Crystal record: HfOHI (R-3m)

This crystal was modelled from ThOHCl (R-3m; itself a constructed crystal) by replacing Cl by I, then replacing Th by Hf.

The geometry is from r2SCAN+D3(BJ) (our DFT code, 500 eV cutoff) under symmetry constraints. Values from the hybrid HSE06+D3(BJ) (our DFT code) and rVV10 (our DFT code) follow a separate relaxation.

Computing times, on virtual CPUs of a shared AMD EPYC server
Method | k-points | One run
r2SCAN+D3(BJ) (our DFT code) | 7×7×7 | 52 s on 1 CPU
rVV10 (our DFT code) | 7×7×7 | 32 s on 1 CPU
TASK (VASP) | 7×7×7 | not given
r2SCAN+rVV10 (VASP) | 7×7×7 | not given
B1WC (VASP) | 4×4×4 | not given
HSE06+D3(BJ) (our DFT code) | 4×4×4 | 1.8 min on 1 CPU
One run is the wall time to compute the 8-atom cell from scratch, at fixed geometry with those k-points, plus any analysis of its bands, orbitals and charges, which differs between methods. Semilocal runs correct the energies, forces and stresses of HSE06+D3(BJ) (our DFT code) for a coarse k-mesh, and a single run's time leaves them out.

Spin-orbit coupling is left out of the properties listed below, though the crystal holds I. The formation energy's elemental references include the I2 molecule. HSE06+D3(BJ) (our DFT code): In tests on layered crystals, this functional made a layer's own lattice about 1% too small, and put the layers about 3% too close. The HSE06+D3(BJ) k-mesh is coarse, which can put its gap about 0.05 eV off.

data_HfOHI
_symmetry_space_group_name_H-M 'R-3m'
_symmetry_Int_Tables_number 166
_cell_length_a 3.621
_cell_length_b 3.621
_cell_length_c 33.148
_cell_angle_alpha 90
_cell_angle_beta 90
_cell_angle_gamma 120
loop_
_atom_site_label
_atom_site_fract_x
_atom_site_fract_y
_atom_site_fract_z
H1 0 0 0.4497
O1 0 0 0.1871
I1 0 0 0.2783
Hf1 0 0 0.1234

At 0 K, r2SCAN+D3(BJ) finds no imaginary vibration at the zone centre.

Property | Method and value
Band gap (eV) | r2SCAN+D3(BJ) gives 2.69, HSE06+D3(BJ) gives 3.12, rVV10 gives 2.20
Formation energy (eV/atom) | r2SCAN+D3(BJ) gives −1.847, HSE06+D3(BJ) gives −1.856, rVV10 gives −1.758
Volume per atom (Å³) | r2SCAN+D3(BJ) gives 15.68, HSE06+D3(BJ) gives 14.94, rVV10 gives 16.19
Bulk modulus (GPa) | HSE06+D3(BJ) gives 65, rVV10 gives 55
Harmonic-mean electron mass (m_e) | HSE06+D3(BJ) gives 0.690, rVV10 gives 0.862

In r2SCAN+D3(BJ) the gap is indirect; the valence edge is mainly I p; the conduction edge is mainly Hf d. TASK in the program VASP disagrees on the harmonic-mean electron mass, giving 1.310 m_e.